Relaxed structures: R3m MoS2(0001) on P-4m2 AlInAs2(112) [zincblende (110)]

11 cells of MoS2(0001) on 2 of AlInAs2(112), with [41-50] along [11-1]; the film is strained by +3.8% and −2.5% in the plane and +0.2% along its normal. The learned potential PET-MAD placed the film on the substrate, for up to three pairs of terminations. DFT then relaxed up to 6 Å on each side of the interface, with the rest of the substrate held and the rest of the film rigid, and the same atoms of each slab alone.

The strained slab of R3m MoS2(0001) alone (44 Mo and 88 S atoms), relaxed in r2SCAN+rVV10:
132
Lattice="0 8.3105 0 -11.7091 0 0 0 0 35.84" pbc="T T F"
S -9.307 0.153 7.13
S -6.113 0.909 7.13
S -2.92 1.665 7.129
S -11.436 2.421 7.13
S -8.242 3.175 7.13
S -5.049 3.931 7.13
S -1.855 4.687 7.13
S -10.372 5.442 7.13
S -7.178 6.197 7.13
S -3.985 6.953 7.13
S -0.792 7.708 7.13
Mo -4.336 0.421 8.68
Mo -1.143 1.177 8.68
Mo -9.659 1.932 8.68
Mo -6.465 2.688 8.68
Mo -3.272 3.443 8.68
Mo -0.079 4.199 8.681
Mo -8.595 4.954 8.68
Mo -5.401 5.71 8.68
Mo -2.208 6.465 8.68
Mo -10.724 7.221 8.68
Mo -7.53 7.976 8.68
S -9.308 0.154 10.228
S -6.115 0.909 10.229
S -2.921 1.665 10.229
S -11.438 2.42 10.229
S -8.244 3.176 10.228
S -5.051 3.931 10.229
S -1.858 4.687 10.229
S -10.373 5.443 10.229
S -7.18 6.198 10.229
S -3.987 6.953 10.229
S -0.793 7.709 10.229
S -11.092 0.594 13.27
S -7.898 1.349 13.27
S -4.705 2.105 13.27
S -1.511 2.861 13.27
S -10.027 3.616 13.27
S -6.834 4.372 13.27
S -3.64 5.127 13.27
S -0.447 5.883 13.27
S -8.963 6.638 13.27
S -5.769 7.394 13.27
S -2.576 8.149 13.27
Mo -9.313 0.107 14.819
Mo -6.119 0.863 14.819
Mo -2.926 1.619 14.819
Mo -11.442 2.374 14.819
Mo -8.248 3.13 14.819
Mo -5.055 3.885 14.819
Mo -1.861 4.641 14.819
Mo -10.377 5.396 14.819
Mo -7.184 6.152 14.819
Mo -3.991 6.907 14.819
Mo -0.797 7.662 14.819
S -11.09 0.595 16.369
S -7.897 1.351 16.369
S -4.703 2.106 16.369
S -1.51 2.862 16.369
S -10.026 3.617 16.369
S -6.832 4.373 16.369
S -3.639 5.128 16.369
S -0.445 5.884 16.369
S -8.961 6.639 16.369
S -5.768 7.395 16.369
S -2.574 8.15 16.369
S -4.35 0.342 19.482
S -1.157 1.098 19.482
S -9.672 1.853 19.482
S -6.479 2.609 19.482
S -3.286 3.364 19.482
S -0.092 4.12 19.482
S -8.608 4.875 19.482
S -5.415 5.631 19.482
S -2.221 6.386 19.482
S -10.737 7.142 19.482
S -7.543 7.897 19.482
Mo -11.087 0.611 21.032
Mo -7.894 1.367 21.032
Mo -4.7 2.122 21.032
Mo -1.507 2.878 21.032
Mo -10.022 3.633 21.032
Mo -6.829 4.389 21.032
Mo -3.636 5.144 21.032
Mo -0.442 5.9 21.032
Mo -8.958 6.655 21.032
Mo -5.765 7.411 21.032
Mo -2.571 8.166 21.032
S -4.348 0.343 22.582
S -1.155 1.099 22.582
S -9.671 1.854 22.582
S -6.477 2.61 22.582
S -3.284 3.365 22.582
S -0.091 4.121 22.582
S -8.606 4.876 22.582
S -5.413 5.632 22.582
S -2.22 6.387 22.582
S -10.735 7.143 22.582
S -7.542 7.898 22.582
S -9.326 0.028 25.613
S -6.133 0.783 25.613
S -2.939 1.539 25.613
S -11.455 2.294 25.613
S -8.262 3.05 25.613
S -5.068 3.805 25.613
S -1.875 4.561 25.613
S -10.391 5.316 25.613
S -7.197 6.072 25.613
S -4.004 6.827 25.613
S -0.81 7.583 25.613
Mo -4.354 0.295 27.161
Mo -1.161 1.051 27.161
Mo -9.677 1.806 27.161
Mo -6.483 2.562 27.161
Mo -3.29 3.317 27.161
Mo -0.097 4.073 27.161
Mo -8.612 4.828 27.161
Mo -5.419 5.584 27.161
Mo -2.225 6.339 27.161
Mo -10.741 7.095 27.161
Mo -7.548 7.85 27.161
S -9.325 0.028 28.711
S -6.131 0.783 28.711
S -2.938 1.538 28.711
S -11.454 2.294 28.711
S -8.26 3.05 28.711
S -5.067 3.805 28.711
S -1.874 4.561 28.711
S -10.389 5.316 28.711
S -7.196 6.072 28.711
S -4.003 6.827 28.711
S -0.809 7.583 28.711
